Relaxed surfaces of ScIn3 (Pm-3m)

Miller indices refer to the conventional cell with roughly a = 4.5 Å. A slab's termination, or an adsorbate's site, needn't be the most stable one. Unless it was free, the lattice is the bulk crystal's, which may come from another functional.

A (111) slab (18 In and 6 Sc atoms), relaxed in r2SCAN:
24
Lattice="6.3512 0 0 3.1756 5.5003 0 0 0 27.8644" pbc="T T F"
In 4.766 2.751 7.204
In 7.937 2.751 7.204
In 6.351 5.498 7.204
Sc 0 0 7.608
In 1.622 0.936 9.976
In 4.73 0.936 9.976
In 3.176 3.628 9.976
Sc 6.351 3.667 10.147
Sc 3.176 1.833 12.607
In 6.351 1.821 12.636
In 4.753 4.59 12.636
In 7.949 4.59 12.636
In 3.176 0.012 15.228
In 1.598 2.744 15.228
In 4.753 2.744 15.228
Sc 0 0 15.258
Sc 6.351 3.667 17.717
In 1.554 0.897 17.889
In 4.797 0.897 17.889
In 3.176 3.706 17.889
Sc 3.176 1.833 20.256
In 6.351 1.836 20.661
In 4.766 4.582 20.661
In 7.937 4.582 20.661

A (110) slab (30 In and 10 Sc atoms), relaxed in r2SCAN:
40
Lattice="6.3512 0 0 0 8.982 0 0 0 30.7781" pbc="T T F"
In 1.561 6.736 7.566
In 4.79 6.736 7.566
In 3.176 0.075 8.705
In 3.176 4.416 8.705
Sc 0 4.601 9.245
Sc 0 8.872 9.245
In 1.616 2.245 10.378
In 4.735 2.245 10.378
In 1.696 6.736 10.656
In 4.656 6.736 10.656
In 0 0.032 12.225
Sc 3.176 0.057 12.212
Sc 3.176 4.434 12.212
In 0 4.459 12.225
In 1.595 2.245 13.779
In 4.756 2.245 13.779
In 1.592 6.736 13.817
In 4.759 6.736 13.817
Sc 0 0 15.389
In 3.176 0 15.389
Sc 0 4.491 15.389
In 3.176 4.491 15.389
In 1.592 2.245 16.961
In 4.759 2.245 16.961
In 1.595 6.736 16.999
In 4.756 6.736 16.999
In 0 4.523 18.553
Sc 3.176 4.548 18.566
In 0 8.95 18.553
Sc 3.176 8.925 18.566
In 1.696 2.245 20.122
In 4.656 2.245 20.122
In 1.616 6.736 20.4
In 4.735 6.736 20.4
Sc 0 0.11 21.533
Sc 0 4.381 21.533
In 3.176 4.566 22.073
In 3.176 8.907 22.073
In 1.561 2.245 23.212
In 4.79 2.245 23.212

A (211) slab (42 In and 14 Sc atoms), relaxed in r2SCAN:
56
Lattice="6.3512 0 0 0 15.5573 0 0 0 27.7341" pbc="T T F"
In 1.552 0.168 7.588
In 4.799 0.168 7.588
In 3.176 2.733 8.118
In 3.176 10.427 8.264
Sc 0 2.643 8.598
Sc 0 10.427 8.627
In 1.605 5.278 9.048
In 4.746 5.278 9.048
In 1.583 12.986 9.065
In 4.768 12.986 9.065
In 0 7.726 9.945
Sc 3.176 7.802 10.167
In 0 15.503 10.305
Sc 3.176 15.511 10.327
In 1.635 2.633 11.103
In 4.716 2.633 11.103
In 1.618 10.385 11.12
In 4.734 10.385 11.12
In 3.176 5.217 11.914
In 3.176 12.934 11.995
Sc 0 5.174 12.058
Sc 0 12.943 12.097
In 1.573 7.785 12.877
In 4.778 7.785 12.877
In 1.604 15.537 13.012
In 4.747 15.537 13.012
In 0 2.593 13.867
Sc 3.176 2.593 13.867
In 0 10.372 13.867
Sc 3.176 10.372 13.867
In 1.604 5.206 14.722
In 4.747 5.206 14.722
In 1.573 12.958 14.857
In 4.778 12.958 14.857
Sc 0 7.8 15.637
Sc 0 0.012 15.676
In 3.176 7.809 15.739
In 3.176 15.526 15.82
In 1.635 2.553 16.631
In 4.716 2.553 16.631
In 1.618 10.358 16.614
In 4.734 10.358 16.614
In 0 5.24 17.429
Sc 3.176 5.232 17.408
Sc 3.176 12.941 17.567
In 0 13.017 17.789
In 1.583 7.757 18.669
In 4.768 7.757 18.669
In 1.605 15.465 18.686
In 4.746 15.465 18.686
Sc 0 2.543 19.136
Sc 0 10.316 19.107
In 3.176 10.316 19.47
In 3.176 2.453 19.616
In 1.552 5.017 20.146
In 4.799 5.017 20.146

A (221) slab (42 In and 14 Sc atoms), relaxed in r2SCAN:
56
Lattice="6.3512 0 0 0 19.0537 0 0 0 25.379" pbc="T T F"
In 1.62 1.338 7.484
In 4.731 1.338 7.484
In 3.176 8.431 8.01
In 0 17.847 8.019
Sc 0 8.363 8.389
Sc 3.176 17.913 8.448
In 1.629 5.803 8.753
In 4.722 5.803 8.753
In 1.574 15.258 8.778
In 4.777 15.258 8.778
In 0 3.225 9.227
In 3.176 12.703 9.457
Sc 3.176 3.129 9.722
Sc 0 12.772 9.851
In 1.622 10.118 10.253
In 4.73 10.118 10.253
In 1.526 0.51 10.478
In 4.826 0.51 10.478
In 0 7.413 11.178
Sc 3.176 7.444 11.254
Sc 0 16.949 11.337
In 3.176 16.938 11.261
In 1.574 4.76 11.801
In 4.777 4.76 11.801
In 1.618 14.287 11.937
In 4.733 14.287 11.937
Sc 0 2.117 12.689
In 3.176 2.117 12.689
In 0 11.644 12.689
Sc 3.176 11.644 12.689
In 1.618 9.001 13.442
In 4.733 9.001 13.442
In 1.574 18.528 13.578
In 4.777 18.528 13.578
Sc 0 6.339 14.042
In 3.176 6.35 14.118
Sc 3.176 15.844 14.125
In 0 15.875 14.201
In 1.526 3.724 14.901
In 4.826 3.724 14.901
In 1.622 13.17 15.126
In 4.73 13.17 15.126
Sc 0 10.516 15.528
Sc 3.176 1.105 15.657
In 3.176 10.585 15.922
In 0 1.009 16.152
In 1.574 8.03 16.601
In 4.777 8.03 16.601
In 1.629 17.485 16.626
In 4.722 17.485 16.626
Sc 3.176 5.374 16.931
Sc 0 14.925 16.99
In 0 5.441 17.36
In 3.176 14.857 17.369
In 1.62 2.896 17.895
In 4.731 2.896 17.895
